Relaxed structures from a DFT study of interstitial H in amorphous In-Zn oxide (In:Zn = 1:1)

They can include metastable forms and reference structures, such as a clean host or a free molecule. Learned potentials proposed many of the starting structures, and made any amorphous part.

A periodic cell (HIn36O90Zn36, charge +1), relaxed in r2SCAN:
163
Lattice="12.8171 0 0 0 12.8171 0 0 0 12.8171" pbc="T T T"
O 0.051 1.136 0.154
In 1.976 2.183 0.183
O 1.254 5.997 0.229
O 11.199 6.163 0.205
Zn 6.881 7.336 0.17
In 8.027 2.3 0.292
O 12.711 8.966 0.362
O 4.546 10.425 0.574
O 4.046 2.517 0.657
O 9.826 3.358 0.662
O 7.392 9.133 0.824
Zn 11.364 10.238 0.874
In 5.503 4.474 0.989
O 1.073 11.366 1.014
In 6.452 11.428 0.995
Zn 12.749 7.134 1.07
O 6.997 5.861 1.331
O 2.741 7.916 1.342
In 3.147 11.885 1.321
Zn 2.539 4.968 1.379
Zn 9.573 12.661 1.525
Zn 1.333 9.421 1.63
O 1.304 3.511 1.692
In 9.953 5.141 1.653
O 6.591 2.825 2.016
O 11.31 11.953 1.972
In 0.313 0.209 2.215
In 4.245 8.932 2.161
O 8.2 11.379 2.187
O 5.077 12.47 2.322
In 4.805 1.736 2.421
O 2.394 0.68 2.514
O 4.117 4.926 2.513
O 9.274 7.018 2.547
O 10.563 9.396 2.542
In 8.446 9.187 2.582
O 2.744 10.269 2.814
O 8.895 1.264 2.896
O 0.261 7.833 2.897
O 11.557 5.122 3.086
Zn 7.618 6.029 3.185
O 5.813 9.647 3.199
In 0.374 3.74 3.493
O 8.743 4.421 3.465
O 12.32 1.681 3.563
Zn 7.741 2.743 3.607
In 11.121 7.578 3.587
In 11.305 10.893 3.836
Zn 8.186 12.517 3.832
Zn 10.449 1.449 4.049
Zn 1.722 7.35 3.994
Zn 5.139 11.384 4.01
O 4.172 2.251 4.249
O 0.381 11.755 4.205
In 4.134 5.465 4.443
Zn 2.951 0.76 4.505
O 1.853 5.321 4.512
O 6.278 6.409 4.543
O 3.622 7.55 4.479
Zn 6.069 8.333 4.623
O 8.148 8.925 4.633
Zn 2.037 10.689 4.572
O 10.039 12.317 4.708
In 10.349 4.704 4.844
O 6.765 12.021 4.948
O 3.617 11.771 5.205
Zn 0.096 0.575 5.25
O 10.495 6.683 5.349
O 11.254 9.374 5.266
O 7.004 2.131 5.433
O 10.091 2.725 5.519
O 12.45 3.885 5.473
O 1.462 9.033 5.512
O 1.667 1.495 5.719
Zn 5.126 2.624 5.843
Zn 7.348 10.382 5.829
O 5.634 9.467 6.13
O 4.933 4.582 6.246
In 9.513 8.374 6.256
In 1.089 4.988 6.501
In 3.178 8.186 6.5
Zn 6.877 0.295 6.597
O 8.362 4.872 6.577
In 6.585 6.09 6.639
In 8.424 2.743 6.837
In 10.207 12.027 6.789
O 11.825 0.568 6.872
In 12.642 9.318 6.859
Zn 4.561 11.262 6.882
O 8.885 10.407 7.012
In 11.696 2.709 7.137
O 4.384 1.442 7.229
O 8.745 0.612 7.34
H 8.873 5.297 7.283
O 2.191 6.519 7.402
O 7.943 7.524 7.374
O 4.877 7.031 7.457
In 2.322 1.608 7.648
O 11.053 8.161 7.755
O 3.59 9.782 7.8
O 6.227 11.732 7.814
O 2.262 3.794 7.901
O 12.314 4.787 7.97
Zn 5.526 8.93 7.981
In 3.898 5.162 8.105
O 11.64 10.967 8.085
O 10.015 3.029 8.351
O 0.957 8.833 8.518
O 0.348 2.008 8.591
O 7.193 2.477 8.606
Zn 7.823 10.948 8.687
Zn 5.295 1.927 8.803
O 2.042 12.645 8.874
In 11.749 6.632 8.976
In 12.64 12.717 9.032
Zn 10.764 9.576 9.238
In 9.068 1.391 9.377
Zn 1.856 7.219 9.379
In 2.191 10.3 9.372
O 4.824 3.763 9.512
O 6.777 5.833 9.451
In 8.145 7.458 9.461
In 0.727 3.823 9.603
O 6.126 8.66 9.732
O 8.849 9.53 9.674
O 9.891 6.033 9.792
Zn 10.133 4.135 10.02
O 3.493 6.173 10.013
O 8.374 12.364 10.046
In 6.947 3.915 10.167
O 0.534 5.929 10.173
Zn 5.297 6.901 10.199
O 11.034 0.669 10.256
O 5.105 0.894 10.434
O 3.811 10.966 10.414
Zn 3.353 0.004 10.467
O 11.479 8.252 10.524
O 0.442 11.127 10.565
O 8.794 2.927 10.865
O 2.123 8.541 10.939
Zn 6.668 12.637 10.915
O 11.823 3.722 11.042
Zn 3.618 4.277 10.969
O 2.022 3.209 11.146
Zn 0.234 9.135 11.271
Zn 9.977 12.215 11.293
In 5.007 9.685 11.382
Zn 10.293 7.07 11.597
O 8.38 7.516 11.621
O 6.721 10.865 11.713
In 8.417 9.63 11.779
Zn 12.686 5.228 11.975
Zn 5.186 1.795 12.134
O 6.407 3.432 12.126
O 5.098 7.703 12.081
Zn 0.834 12.203 12.094
In 11.134 2.125 12.221
In 2.969 7.085 12.228
O 2.667 0.259 12.294
O 10.112 10.643 12.298
O 3.88 5.19 12.639
O 9.576 0.786 12.685
O 6.678 0.603 12.81

A periodic cell (HIn36O90Zn36, charge +1), relaxed in HSE06:
163
Lattice="12.8171 0 0 0 12.8171 0 0 0 12.8171" pbc="T T T"
O 0.048 1.149 0.169
In 1.966 2.192 0.181
In 8.037 2.34 0.247
O 1.274 6.005 0.232
O 11.219 6.157 0.206
Zn 6.908 7.359 0.161
O 12.704 8.974 0.388
O 4.585 10.55 0.507
O 9.82 3.381 0.647
O 4.034 2.508 0.657
O 7.402 9.159 0.817
Zn 11.332 10.236 0.879
In 6.483 11.537 0.947
In 5.513 4.501 1.007
O 1.092 11.382 1.005
Zn 12.765 7.132 1.088
O 2.77 7.965 1.303
In 3.149 11.941 1.313
Zn 2.55 4.958 1.377
O 6.954 5.912 1.353
Zn 1.363 9.441 1.599
Zn 9.591 12.708 1.552
O 1.321 3.498 1.709
In 9.985 5.138 1.665
O 6.593 2.837 2.004
In 4.31 9.029 1.954
O 11.316 11.956 1.98
In 0.316 0.193 2.221
O 8.186 11.412 2.165
O 5.093 12.516 2.3
In 4.806 1.78 2.424
O 2.378 0.675 2.527
O 4.115 4.899 2.536
O 9.315 7.004 2.522
O 10.532 9.423 2.544
In 8.41 9.21 2.585
O 2.797 10.283 2.763
O 8.913 1.274 2.929
O 0.238 7.786 2.926
O 11.562 5.012 3.082
Zn 7.627 6.073 3.194
O 5.78 9.594 3.198
In 0.368 3.688 3.495
O 8.737 4.447 3.471
O 12.326 1.647 3.573
Zn 7.751 2.762 3.596
In 11.089 7.634 3.6
In 11.3 10.892 3.837
Zn 8.199 12.518 3.836
Zn 5.164 11.388 3.965
Zn 10.458 1.449 4.092
Zn 1.699 7.364 4.07
O 0.385 11.719 4.2
O 4.183 2.236 4.254
Zn 2.975 0.74 4.515
O 1.849 5.32 4.547
In 4.089 5.424 4.464
O 6.237 6.43 4.522
Zn 2.069 10.665 4.529
O 3.619 7.511 4.648
Zn 5.607 8.279 4.624
O 8.266 8.909 4.604
O 10.055 12.308 4.718
In 10.363 4.7 4.821
O 6.789 11.973 4.941
O 3.648 11.739 5.179
Zn 0.108 0.535 5.259
O 10.502 6.666 5.33
O 11.266 9.363 5.255
O 7.012 2.118 5.436
O 10.085 2.756 5.536
O 12.482 3.831 5.481
O 1.451 9.021 5.498
O 1.682 1.433 5.736
Zn 7.381 10.273 5.718
Zn 5.135 2.618 5.852
O 5.673 9.454 6.148
O 4.911 4.585 6.248
In 9.521 8.35 6.259
In 1.095 4.933 6.515
Zn 6.918 0.244 6.586
O 8.275 4.861 6.597
In 6.561 6.135 6.578
In 3.048 8.167 6.635
In 8.408 2.75 6.841
In 12.63 9.325 6.844
Zn 4.608 11.214 6.849
In 10.202 12.016 6.791
O 11.812 0.561 6.87
O 8.886 10.4 6.991
In 11.682 2.697 7.141
O 4.361 1.478 7.249
O 8.765 0.62 7.334
H 8.793 5.322 7.268
O 7.973 7.474 7.391
O 2.172 6.454 7.451
O 4.876 7.002 7.497
In 2.313 1.596 7.653
O 11.08 8.139 7.738
O 3.611 9.776 7.817
O 6.219 11.751 7.84
O 2.261 3.773 7.925
O 12.309 4.768 7.963
Zn 5.509 8.894 7.984
In 3.902 5.144 8.121
O 11.649 10.954 8.068
O 10.008 3.028 8.349
O 1.055 8.826 8.41
O 0.337 2.003 8.582
O 7.198 2.48 8.619
Zn 7.832 10.945 8.654
Zn 5.297 1.937 8.809
O 2.019 12.648 8.881
In 11.727 6.598 8.959
In 12.633 12.712 9.023
Zn 10.755 9.552 9.221
In 9.081 1.398 9.366
Zn 1.826 7.187 9.414
In 2.182 10.29 9.378
O 4.827 3.778 9.528
In 8.145 7.452 9.477
In 0.712 3.801 9.604
O 6.796 5.852 9.6
O 6.126 8.661 9.74
O 8.846 9.52 9.665
O 9.896 6.025 9.804
Zn 10.135 4.123 10.031
O 3.493 6.177 10.036
O 8.387 12.38 10.022
O 11.042 0.665 10.24
In 6.941 3.912 10.173
O 0.501 5.899 10.161
Zn 5.291 6.911 10.239
O 5.092 0.903 10.44
O 3.778 10.951 10.432
O 11.501 8.238 10.495
Zn 3.352 12.813 10.466
O 0.446 11.121 10.558
O 8.779 2.921 10.859
O 2.081 8.521 10.926
Zn 6.675 12.661 10.865
Zn 3.607 4.296 10.985
O 11.824 3.705 11.053
O 2.001 3.243 11.167
Zn 0.214 9.142 11.297
In 5.056 9.725 11.342
Zn 9.966 12.242 11.297
Zn 10.315 7.071 11.596
O 8.412 7.551 11.63
O 6.756 10.895 11.694
In 8.432 9.646 11.771
Zn 12.698 5.232 11.976
Zn 5.197 1.817 12.136
O 6.406 3.457 12.135
O 5.081 7.78 12.117
Zn 0.838 12.209 12.088
In 11.146 2.133 12.243
In 2.968 7.094 12.222
O 2.654 0.282 12.287
O 10.131 10.642 12.259
O 9.594 0.81 12.695
O 3.904 5.216 12.653
O 6.714 0.644 12.766

A periodic cell (HIn36O90Zn36, net moment 1 μB), relaxed in r2SCAN:
163
Lattice="12.8171 0 0 0 12.8171 0 0 0 12.8171" pbc="T T T"
O 12.731 1.167 0.048
Zn 6.813 7.276 0.02
In 1.872 2.185 0.18
O 1.249 6.049 0.205
O 11.22 6.127 0.25
O 12.748 8.955 0.379
O 4.49 10.666 0.452
O 3.985 2.59 0.558
In 8.007 2.178 0.715
O 9.775 3.358 0.705
O 7.374 9.006 0.774
Zn 11.376 10.182 0.858
O 1.001 11.391 0.947
In 5.478 4.433 1.05
In 6.342 11.601 0.96
Zn 12.724 7.13 1.097
Zn 9.519 12.301 1.221
In 3.047 11.99 1.252
Zn 2.505 4.943 1.396
O 6.796 5.973 1.391
O 1.132 3.617 1.633
In 9.953 5.121 1.707
O 2.691 7.761 1.667
Zn 1.291 9.478 1.714
In 4.332 8.997 1.784
O 11.255 11.93 1.893
In 0.21 0.257 2.099
O 2.266 0.956 2.105
O 8.081 11.351 2.12
O 6.339 2.757 2.153
O 4.944 12.584 2.336
In 4.358 1.855 2.481
O 10.49 9.412 2.512
O 4.029 4.654 2.624
O 9.256 6.97 2.594
In 8.342 9.134 2.562
O 2.787 10.327 2.704
O 8.73 1.383 2.798
O 0.206 7.858 2.906
O 5.762 9.556 3.144
Zn 7.494 6.107 3.184
O 8.525 4.419 3.344
O 11.416 5.035 3.288
O 12.24 1.68 3.488
In 0.268 3.731 3.495
Zn 1.916 7.293 3.6
In 11.08 7.661 3.629
Zn 7.521 2.76 3.701
Zn 8.165 12.566 3.706
In 11.271 10.954 3.778
Zn 10.342 1.568 3.915
Zn 5.194 11.348 3.876
O 0.37 11.824 4.002
O 4.041 2.149 4.441
O 1.813 5.41 4.435
In 4.1 5.472 4.48
Zn 2.04 10.827 4.472
O 6.169 6.449 4.565
Zn 5.544 8.31 4.637
O 8.246 8.916 4.597
O 9.99 12.415 4.592
O 3.586 7.566 4.711
In 9.886 4.89 4.891
O 6.8 11.983 4.877
Zn 0.152 0.684 5.128
O 3.805 11.499 5.237
Zn 3.474 0.565 5.258
O 11.21 9.496 5.26
O 10.162 2.861 5.433
O 10.515 6.773 5.396
O 6.968 2.079 5.494
O 1.393 9.329 5.546
O 0.309 3.299 5.553
Zn 7.385 10.301 5.673
Zn 5.164 2.714 5.892
O 1.774 0.618 6.045
O 5.761 9.377 6.224
O 4.864 4.592 6.257
O 8.272 4.824 6.314
In 9.504 8.431 6.283
In 1.181 4.957 6.443
Zn 6.939 0.258 6.537
In 6.7 6.068 6.644
In 2.841 8.278 6.607
In 10.199 12.088 6.678
O 11.821 0.582 6.781
In 8.431 2.841 6.834
In 12.596 9.481 6.853
Zn 4.723 11.043 6.926
In 11.711 2.728 7.023
O 8.882 10.481 6.962
O 4.326 1.501 7.247
O 8.771 0.683 7.269
O 2.29 6.439 7.447
O 7.927 7.631 7.425
In 2.25 1.603 7.749
O 12.341 4.857 7.799
O 5.104 6.824 7.791
O 11.076 8.256 7.764
O 6.257 11.796 7.833
O 3.688 9.651 7.9
O 2.277 3.759 7.972
Zn 5.594 8.75 8.038
O 11.608 11.015 8.08
In 3.928 5.072 8.158
O 10.069 3.037 8.271
O 1.095 8.787 8.371
O 0.287 2.031 8.592
O 7.221 2.481 8.647
Zn 7.855 10.965 8.631
Zn 5.329 1.942 8.804
In 11.823 6.684 8.877
O 1.997 12.646 8.975
In 12.616 12.738 8.968
In 9.114 1.399 9.307
Zn 10.765 9.624 9.265
Zn 1.924 7.201 9.437
In 2.19 10.322 9.371
O 7.04 5.698 9.469
In 8.291 7.401 9.461
In 0.701 3.844 9.575
O 4.881 3.77 9.636
O 8.848 9.548 9.683
O 10.033 6.087 9.798
Zn 10.18 4.187 9.874
O 6.102 8.542 9.89
Zn 5.418 6.693 9.971
O 8.38 12.378 9.988
O 0.538 5.944 10.12
O 3.542 6.189 10.129
O 11.022 0.636 10.204
In 7.066 3.827 10.307
O 3.853 10.995 10.329
Zn 3.388 0.026 10.467
O 5.136 0.923 10.451
O 11.516 8.302 10.526
O 0.4 11.069 10.534
O 8.995 2.924 10.801
Zn 6.699 12.66 10.882
O 11.823 3.765 11
O 2.138 8.561 10.961
Zn 3.611 4.291 11.063
O 1.954 3.326 11.19
Zn 9.949 12.22 11.233
Zn 0.26 9.16 11.296
In 5.007 9.718 11.339
H 6.112 6.234 11.603
Zn 10.395 7.058 11.605
O 8.469 7.501 11.615
O 6.729 10.891 11.716
In 8.382 9.611 11.784
Zn 12.73 5.186 11.978
Zn 0.746 12.251 12.013
In 10.966 2.193 12.13
O 2.559 0.289 12.179
Zn 5.23 1.837 12.162
O 6.556 3.387 12.273
In 2.954 7.113 12.304
O 9.991 10.741 12.421
O 4.869 8.056 12.631
O 9.493 0.78 12.658
O 3.884 5.248 12.731
O 6.675 0.625 12.803

A periodic cell (HIn36O90Zn36, net moment 1 μB), relaxed in HSE06:
163
Lattice="12.8171 0 0 0 12.8171 0 0 0 12.8171" pbc="T T T"
O 6.669 0.563 0.058
O 12.729 1.168 0.06
In 1.866 2.17 0.206
O 1.255 6.032 0.167
O 11.197 6.127 0.228
Zn 6.773 7.413 0.197
O 12.677 8.928 0.332
O 4.503 10.517 0.458
O 3.963 2.564 0.611
O 9.739 3.363 0.701
In 7.987 2.151 0.77
O 7.339 9.167 0.813
Zn 11.363 10.184 0.856
O 0.999 11.368 0.903
In 6.355 11.486 0.97
In 5.425 4.409 1.082
Zn 12.75 7.109 1.072
In 3.049 11.945 1.186
Zn 9.532 12.289 1.208
O 6.775 5.939 1.328
O 2.712 7.968 1.305
Zn 2.478 4.963 1.381
Zn 1.295 9.456 1.585
O 1.151 3.595 1.681
In 9.943 5.122 1.689
O 11.27 11.929 1.9
In 4.22 9.064 1.979
In 0.228 0.222 2.1
O 2.264 0.886 2.085
O 6.29 2.75 2.194
O 8.096 11.382 2.15
O 4.92 12.501 2.293
In 4.361 1.754 2.484
O 9.235 6.997 2.525
O 10.473 9.439 2.514
O 3.989 4.8 2.624
In 8.356 9.19 2.583
O 2.714 10.353 2.719
O 8.712 1.419 2.824
O 0.171 7.843 2.875
Zn 7.475 6.109 3.119
O 5.75 9.598 3.171
O 8.515 4.447 3.339
O 11.39 4.994 3.262
O 12.238 1.644 3.485
In 0.21 3.681 3.491
In 11.036 7.67 3.57
Zn 7.5 2.795 3.717
Zn 8.158 12.591 3.714
In 11.255 10.97 3.78
Zn 10.34 1.563 3.925
Zn 5.179 11.396 3.918
O 0.35 11.809 4.034
Zn 1.61 7.492 4.083
O 4.058 2.058 4.425
In 4.005 5.595 4.468
O 6.158 6.484 4.516
Zn 2.011 10.818 4.482
O 1.78 5.561 4.577
O 8.231 8.932 4.599
O 9.982 12.415 4.603
O 3.588 7.681 4.734
Zn 5.572 8.343 4.655
In 9.886 4.885 4.87
O 6.792 12.007 4.89
Zn 0.151 0.676 5.146
O 11.186 9.5 5.235
Zn 3.471 0.538 5.345
O 10.48 6.785 5.325
O 3.778 11.453 5.283
O 10.174 2.873 5.428
O 1.323 9.151 5.4
O 6.947 2.123 5.517
O 0.331 3.313 5.544
Zn 7.404 10.337 5.69
Zn 5.119 2.771 5.851
O 1.758 0.614 6.089
O 4.807 4.655 6.197
O 5.811 9.363 6.25
O 8.289 4.803 6.302
In 9.497 8.421 6.26
Zn 6.921 0.303 6.537
In 1.2 4.95 6.503
In 6.715 6.039 6.51
In 2.785 8.336 6.654
In 10.194 12.096 6.68
O 11.801 0.601 6.788
In 8.448 2.835 6.826
In 12.555 9.466 6.801
In 11.718 2.747 7.011
O 8.892 10.479 6.978
Zn 4.755 11 6.962
O 4.303 1.549 7.237
O 8.774 0.69 7.268
O 7.982 7.526 7.408
O 2.376 6.459 7.47
O 11.075 8.233 7.726
In 2.238 1.626 7.768
O 12.319 4.864 7.764
O 6.256 11.836 7.829
O 3.743 9.598 7.941
O 2.288 3.779 8.016
O 5.4 6.61 8.022
Zn 5.596 8.612 7.987
O 11.625 11.016 8.032
In 3.975 5.072 8.181
O 1.142 8.86 8.224
O 10.072 3.048 8.259
O 0.279 2.05 8.58
O 7.22 2.499 8.628
Zn 7.855 11.014 8.637
Zn 5.329 1.909 8.794
In 11.718 6.631 8.854
In 12.619 12.74 8.934
O 1.994 12.67 8.985
Zn 10.792 9.624 9.223
In 9.154 1.406 9.288
Zn 1.873 7.142 9.39
In 8.232 7.544 9.441
In 2.177 10.301 9.39
In 0.689 3.819 9.607
O 4.926 3.764 9.646
O 8.893 9.602 9.699
O 9.911 6.098 9.776
O 6.252 8.602 9.783
Zn 10.147 4.186 9.884
O 8.377 12.423 9.995
O 0.464 5.916 10.077
O 3.493 6.133 10.114
O 11.036 0.626 10.176
Zn 5.311 6.865 10.212
In 7.004 3.669 10.369
O 7.044 5.781 10.361
O 3.822 10.972 10.36
Zn 3.397 0.021 10.456
O 5.146 0.935 10.475
O 11.501 8.266 10.468
O 0.398 11.057 10.511
O 8.967 2.91 10.781
O 2.079 8.518 10.849
Zn 6.726 12.697 10.934
O 11.79 3.753 11.004
Zn 3.594 4.263 11.056
O 1.948 3.279 11.198
H 7.544 6.049 11.155
Zn 9.947 12.252 11.23
Zn 0.228 9.136 11.265
In 5.055 9.721 11.282
Zn 10.365 7.079 11.589
O 8.444 7.554 11.66
O 6.728 10.898 11.689
In 8.388 9.649 11.784
Zn 12.69 5.212 11.954
Zn 0.744 12.26 11.986
O 5.032 7.801 12.079
O 2.575 0.276 12.18
Zn 5.216 1.771 12.241
In 10.962 2.205 12.171
In 2.965 7.096 12.208
O 6.539 3.314 12.343
O 9.974 10.773 12.431
O 9.494 0.798 12.671
O 3.887 5.226 12.713

A periodic cell (HIn36O90Zn36, charge -1), relaxed in r2SCAN:
163
Lattice="12.8171 0 0 0 12.8171 0 0 0 12.8171" pbc="T T T"
Zn 6.82 7.226 0.017
O 12.781 1.139 0.092
In 1.903 2.177 0.209
O 11.192 6.142 0.246
In 7.993 2.32 0.321
O 1.201 6.051 0.266
O 12.718 9.009 0.399
O 4.003 2.593 0.55
O 4.552 10.689 0.478
O 9.803 3.366 0.643
O 7.394 9.014 0.748
Zn 11.298 10.233 0.851
In 6.414 11.658 0.919
In 5.462 4.461 0.996
O 1.055 11.395 0.989
Zn 12.677 7.183 1.092
In 3.107 11.996 1.283
Zn 2.487 4.917 1.414
O 6.774 5.968 1.435
Zn 9.542 12.686 1.506
O 1.13 3.586 1.657
In 9.977 5.101 1.718
O 2.667 7.819 1.67
Zn 1.308 9.493 1.719
In 4.364 8.999 1.795
O 11.263 11.96 1.909
O 6.435 2.752 2.011
O 2.315 0.953 2.13
O 8.122 11.404 2.114
In 0.267 0.232 2.156
O 5.022 12.602 2.334
In 4.453 1.87 2.458
O 10.479 9.429 2.52
O 4.047 4.619 2.616
O 9.274 6.958 2.596
In 8.324 9.173 2.551
O 2.838 10.34 2.73
O 8.862 1.295 2.861
O 0.198 7.861 2.921
Zn 7.518 6.077 3.197
O 5.807 9.54 3.154
O 8.577 4.389 3.328
O 11.435 4.997 3.296
O 12.286 1.653 3.535
In 0.299 3.719 3.535
Zn 7.593 2.706 3.57
Zn 1.909 7.268 3.593
In 11.07 7.67 3.631
In 11.297 10.932 3.791
Zn 8.185 12.527 3.797
Zn 5.209 11.333 3.872
Zn 10.406 1.537 4.039
O 0.399 11.783 4.042
O 4.109 2.152 4.409
O 1.828 5.383 4.44
In 4.157 5.452 4.473
Zn 2.081 10.769 4.514
O 6.211 6.416 4.587
O 3.622 7.538 4.594
Zn 5.623 8.276 4.648
O 8.271 8.934 4.589
O 10.034 12.373 4.652
In 9.902 4.882 4.896
O 6.794 11.965 4.917
Zn 0.159 0.643 5.177
Zn 3.502 0.588 5.249
O 3.824 11.521 5.237
O 11.263 9.471 5.276
O 7.019 2.062 5.421
O 10.528 6.767 5.398
O 10.194 2.863 5.484
O 0.291 3.31 5.595
O 1.486 9.269 5.618
Zn 7.381 10.276 5.702
Zn 5.226 2.705 5.871
O 1.801 0.671 6.033
O 5.731 9.403 6.219
O 4.88 4.558 6.276
O 8.291 4.827 6.303
In 9.518 8.428 6.283
In 1.168 4.966 6.462
Zn 6.948 0.254 6.559
In 3.038 8.181 6.562
In 6.689 6.041 6.718
In 10.22 12.073 6.737
O 11.832 0.588 6.827
In 8.429 2.843 6.814
In 12.646 9.424 6.882
Zn 4.711 11.049 6.945
O 8.888 10.478 6.963
In 11.706 2.737 7.088
O 4.324 1.482 7.195
O 8.777 0.685 7.279
O 4.863 6.976 7.39
O 7.889 7.682 7.384
O 2.174 6.485 7.468
In 2.253 1.635 7.75
O 12.321 4.84 7.837
O 11.069 8.235 7.767
O 3.649 9.671 7.899
O 6.25 11.806 7.868
O 2.286 3.792 7.986
Zn 5.56 8.707 8.046
O 11.61 11.003 8.111
In 3.932 5.178 8.151
O 10.037 3.031 8.326
O 0.987 8.816 8.522
O 0.297 2.035 8.633
O 7.175 2.495 8.586
Zn 7.846 10.942 8.629
Zn 5.287 1.951 8.762
In 11.785 6.664 8.908
O 1.993 12.657 8.964
In 12.608 12.736 9.019
O 6.86 5.722 9.065
In 9.052 1.418 9.331
Zn 10.74 9.598 9.276
In 8.202 7.376 9.422
In 2.184 10.315 9.374
Zn 1.892 7.228 9.458
O 4.803 3.765 9.589
In 0.704 3.86 9.591
O 8.806 9.518 9.643
O 9.961 6.055 9.782
Zn 10.123 4.161 9.95
O 6.038 8.483 9.887
O 8.377 12.38 9.984
O 3.554 6.211 10.071
In 6.943 3.954 10.159
O 0.519 5.939 10.156
O 11.004 0.682 10.251
O 5.09 0.911 10.387
Zn 5.438 6.668 10.352
O 3.83 10.983 10.366
Zn 3.35 0.016 10.453
O 11.497 8.262 10.524
O 0.405 11.1 10.562
O 8.805 2.957 10.825
Zn 6.637 12.623 10.785
O 11.796 3.76 11.018
Zn 3.57 4.331 11.04
O 2.103 8.555 11.014
O 1.938 3.323 11.214
Zn 0.212 9.172 11.298
Zn 9.923 12.222 11.273
In 5.001 9.711 11.365
H 6.248 6.005 11.608
Zn 10.344 7.051 11.594
O 8.444 7.485 11.559
O 6.734 10.885 11.675
In 8.39 9.593 11.76
Zn 12.701 5.204 11.997
Zn 5.173 1.835 12.085
In 11.07 2.14 12.149
O 6.429 3.443 12.13
Zn 0.79 12.225 12.056
O 2.596 0.289 12.199
O 10.108 10.616 12.217
In 2.893 7.147 12.374
O 4.833 8.057 12.645
O 6.678 0.659 12.681
O 9.52 0.795 12.659
O 3.808 5.26 12.734

A periodic cell (HIn36O90Zn36, charge -1), relaxed in HSE06:
163
Lattice="12.8171 0 0 0 12.8171 0 0 0 12.8171" pbc="T T T"
Zn 6.832 7.226 0.027
O 12.784 1.147 0.105
In 1.905 2.173 0.22
In 7.997 2.358 0.247
O 11.193 6.133 0.243
O 1.209 6.051 0.277
O 12.7 9.017 0.407
O 4.565 10.715 0.481
O 3.999 2.593 0.561
O 9.794 3.382 0.624
O 7.426 9.005 0.751
Zn 11.273 10.241 0.852
In 6.418 11.69 0.912
In 5.459 4.469 0.995
O 1.061 11.401 0.987
Zn 12.675 7.183 1.09
In 3.106 12.003 1.279
Zn 2.495 4.905 1.42
O 6.783 5.952 1.426
Zn 9.55 12.725 1.522
O 1.148 3.571 1.682
In 9.992 5.092 1.729
O 2.658 7.851 1.677
Zn 1.31 9.501 1.702
In 4.352 9.031 1.79
O 11.264 11.966 1.921
O 6.441 2.757 1.985
O 2.313 0.94 2.121
O 8.115 11.419 2.099
In 0.273 0.222 2.161
O 5.031 12.608 2.322
In 4.482 1.859 2.443
In 8.327 9.196 2.55
O 10.471 9.444 2.531
O 4.064 4.668 2.619
O 9.296 6.948 2.588
O 2.839 10.36 2.72
O 8.883 1.289 2.897
O 0.17 7.828 2.931
Zn 7.517 6.075 3.189
O 5.787 9.531 3.156
O 8.58 4.395 3.331
O 11.423 4.933 3.301
O 12.297 1.637 3.541
Zn 7.606 2.704 3.546
In 0.291 3.697 3.541
Zn 1.888 7.257 3.606
In 11.048 7.69 3.632
In 11.301 10.93 3.798
Zn 8.209 12.509 3.805
Zn 5.223 11.34 3.867
O 0.396 11.772 4.041
Zn 10.421 1.537 4.071
O 4.141 2.136 4.381
O 1.832 5.378 4.46
In 4.153 5.468 4.48
Zn 2.091 10.766 4.514
O 6.21 6.426 4.591
O 3.602 7.537 4.625
O 8.305 8.952 4.576
Zn 5.583 8.278 4.656
O 10.055 12.358 4.671
In 9.893 4.878 4.895
O 6.812 11.951 4.915
Zn 0.159 0.623 5.185
O 3.833 11.535 5.227
Zn 3.499 0.604 5.255
O 11.274 9.464 5.274
O 7.026 2.066 5.427
O 10.509 6.763 5.375
O 10.193 2.874 5.504
O 0.275 3.318 5.598
O 1.48 9.279 5.631
Zn 7.392 10.26 5.71
Zn 5.225 2.709 5.86
O 1.802 0.699 6.031
O 5.747 9.391 6.23
O 4.861 4.562 6.262
O 8.274 4.819 6.294
In 9.531 8.424 6.278
Zn 6.967 0.253 6.548
In 1.168 4.95 6.468
In 3.001 8.175 6.58
In 6.697 6.056 6.71
In 10.226 12.073 6.747
O 11.83 0.589 6.836
In 8.426 2.846 6.815
In 12.645 9.42 6.884
Zn 4.722 11.035 6.925
O 8.91 10.473 6.965
In 11.704 2.736 7.094
O 4.307 1.506 7.198
O 8.791 0.684 7.284
O 4.872 6.957 7.392
O 7.931 7.658 7.384
O 2.175 6.469 7.461
In 2.243 1.636 7.751
O 12.322 4.837 7.836
O 11.09 8.215 7.753
O 3.642 9.667 7.888
O 6.259 11.801 7.851
O 2.277 3.787 7.994
In 3.927 5.17 8.137
Zn 5.512 8.698 8.059
O 11.624 10.998 8.101
O 10.035 3.026 8.326
O 1.012 8.812 8.502
O 0.293 2.036 8.631
O 7.175 2.495 8.578
Zn 7.86 10.953 8.622
Zn 5.283 1.949 8.765
In 11.77 6.643 8.905
O 1.98 12.665 8.961
In 12.607 12.735 9.016
O 6.869 5.729 9.073
In 9.055 1.424 9.324
Zn 10.736 9.576 9.261
In 8.203 7.374 9.421
In 2.177 10.297 9.379
Zn 1.883 7.205 9.472
In 0.699 3.846 9.596
O 4.8 3.771 9.579
O 8.804 9.515 9.643
O 9.958 6.045 9.78
O 6.02 8.498 9.896
Zn 10.125 4.147 9.959
O 3.554 6.196 10.047
O 8.372 12.401 9.981
In 6.924 3.958 10.137
O 0.499 5.917 10.146
O 11.007 0.676 10.241
Zn 5.432 6.675 10.339
O 5.077 0.906 10.388
O 3.801 10.952 10.387
O 11.501 8.247 10.511
Zn 3.345 12.812 10.452
O 0.42 11.097 10.559
O 8.772 2.959 10.812
Zn 6.637 12.63 10.79
O 11.794 3.742 11.027
Zn 3.552 4.351 11.031
O 2.087 8.52 11.025
O 1.924 3.332 11.23
Zn 0.205 9.165 11.305
Zn 9.908 12.241 11.279
In 5.012 9.719 11.379
O 8.446 7.498 11.543
H 6.237 6.01 11.61
Zn 10.341 7.043 11.589
O 6.738 10.888 11.686
In 8.39 9.593 11.756
Zn 12.707 5.208 11.995
Zn 5.172 1.846 12.083
O 6.411 3.46 12.108
Zn 0.802 12.228 12.057
O 2.599 0.297 12.201
In 11.088 2.141 12.17
O 10.095 10.621 12.206
In 2.894 7.155 12.406
O 6.69 0.678 12.67
O 9.532 0.819 12.662
O 3.81 5.27 12.733
O 4.815 8.084 12.662
